Relaxed point defects in InGa7O12 (P-1)

Each is one defect in a periodic cell, named by the atoms that it adds and removes. Nearby atoms may have rearranged, and its site needn't be the most stable one. Unless it was free, the lattice is the bulk crystal's, which may come from another functional.

Fe in place of one Ga atom (FeGa41In6O72, charge -1), loosely relaxed in r2SCAN:
120
Lattice="-5.5299 1.9304 8.0028 -6.7356 5.2293 -8.0212 -10.6785 -7.115 -0.0168" pbc="T T T"
O -5.883 4.556 -6.953
Ga -12.677 0.007 -6.35
Ga -10.707 2.727 -6.405
O -14.378 -0.996 -5.888
Ga -17.8 -2.035 -5.69
In -15.77 0.714 -5.735
O -9.115 2.555 -5.523
O -14.886 -3.779 -5.058
O -11.867 3.368 -5.129
O -17.337 -0.432 -4.907
O -9.689 -0.407 -4.877
O -12.408 0.545 -4.506
Ga -14.262 -2.155 -4.421
Ga -13.328 2.272 -4.425
Ga -5.68 2.252 -4.345
O -6.991 3.843 -4.292
O -15.073 1.394 -3.762
O -7.415 1.389 -3.717
Ga -8.766 2.979 -3.654
O -12.66 -2.417 -3.559
Ga -18.455 0.284 -3.633
Ga -10.809 0.342 -3.6
O -9.613 4.734 -3.569
O -15.38 -1.443 -3.147
O -10.237 1.959 -2.949
O -12.944 2.747 -2.66
O -5.261 2.693 -2.507
Ga -7.265 0.138 -2.353
Ga -14.906 0.16 -2.38
In -16.957 -2.589 -2.332
In -9.316 -2.593 -2.316
O -18.343 -0.872 -2.167
O -10.692 -0.871 -2.159
O -11.199 -3.579 -1.782
O -8.155 3.553 -1.774
Ga -14.331 -4.588 -1.667
Ga -12.374 -1.868 -1.706
Ga -9.378 5.208 -1.684
O -20.966 -0.186 -1.555
Fe -11.484 2.472 -1.596
O -13.304 -0.165 -1.54
O -5.659 -0.207 -1.54
O -16.141 0.691 -1.094
O -8.495 0.664 -1.07
O -13.871 -2.915 -1
O -6.224 -2.94 -0.987
O -10.803 4.15 -0.965
Ga -11.025 -4.827 -0.398
Ga -15.623 2.322 -0.406
Ga -8.02 2.309 -0.388
O -16.633 -1.987 -0.326
O -9.003 -2.006 -0.309
Ga -2.327 -0.358 -0.304
Ga -17.638 -0.319 -0.317
Ga -9.991 -0.317 -0.273
O -13.59 5.132 -0.339
O -3.56 1.323 -0.224
O -18.862 1.35 -0.243
O -11.134 1.313 -0.124
O -19.367 -1.267 0.195
O -11.738 -1.303 0.199
O -4.065 -1.304 0.186
O -9.339 -5.106 0.281
Ga -20.604 0.378 0.253
Ga -12.917 0.387 0.286
Ga -5.299 0.37 0.269
O -6.31 2.036 0.279
O -13.92 2.067 0.262
Ga -11.891 4.844 0.338
Ga -7.308 -2.269 0.354
Ga -14.945 -2.247 0.355
O -16.708 2.983 0.939
O -12.105 -4.169 0.953
O -14.436 -0.612 1.048
O -6.788 -0.639 1.038
O -9.031 2.96 1.011
O -1.975 0.214 1.508
O -17.266 0.252 1.493
Ga -11.652 -2.497 1.625
O -9.622 0.203 1.559
Ga -8.608 4.648 1.636
Ga -13.598 -5.214 1.666
O -14.775 -3.499 1.738
O -7.145 -3.529 1.728
Ga -10.556 1.915 1.673
O -11.753 3.627 1.764
O -4.608 0.909 2.141
O -12.278 0.921 2.164
Ga -15.671 -0.073 2.336
Ga -8.012 -0.098 2.332
In -13.638 2.649 2.295
In -5.989 2.642 2.28
O -10.048 -2.685 2.477
O -17.668 -2.632 2.47
O -12.775 -1.869 2.953
O -7.54 1.496 3.124
O -13.314 -4.661 3.518
O -10.29 2.461 3.534
Ga -4.494 -0.278 3.608
Ga -12.152 -0.248 3.607
Ga -14.23 -2.948 3.659
O -7.924 -1.358 3.676
O -15.537 -1.338 3.698
O -15.963 -3.806 4.264
Ga -17.274 -2.203 4.307
Ga -9.633 -2.228 4.309
Ga -8.68 2.207 4.378
O -10.552 -0.516 4.46
O -13.268 0.467 4.879
O -5.614 0.461 4.862
O -11.093 -3.315 5.025
O -8.054 3.829 5.029
O -13.829 -2.502 5.498
Ga -5.141 2.05 5.648
In -7.191 -0.685 5.671
O -8.564 1.039 5.836
O -9.076 -1.671 6.225
Ga -12.216 -2.68 6.349
Ga -10.253 0.032 6.305
O -6.384 2.592 6.92
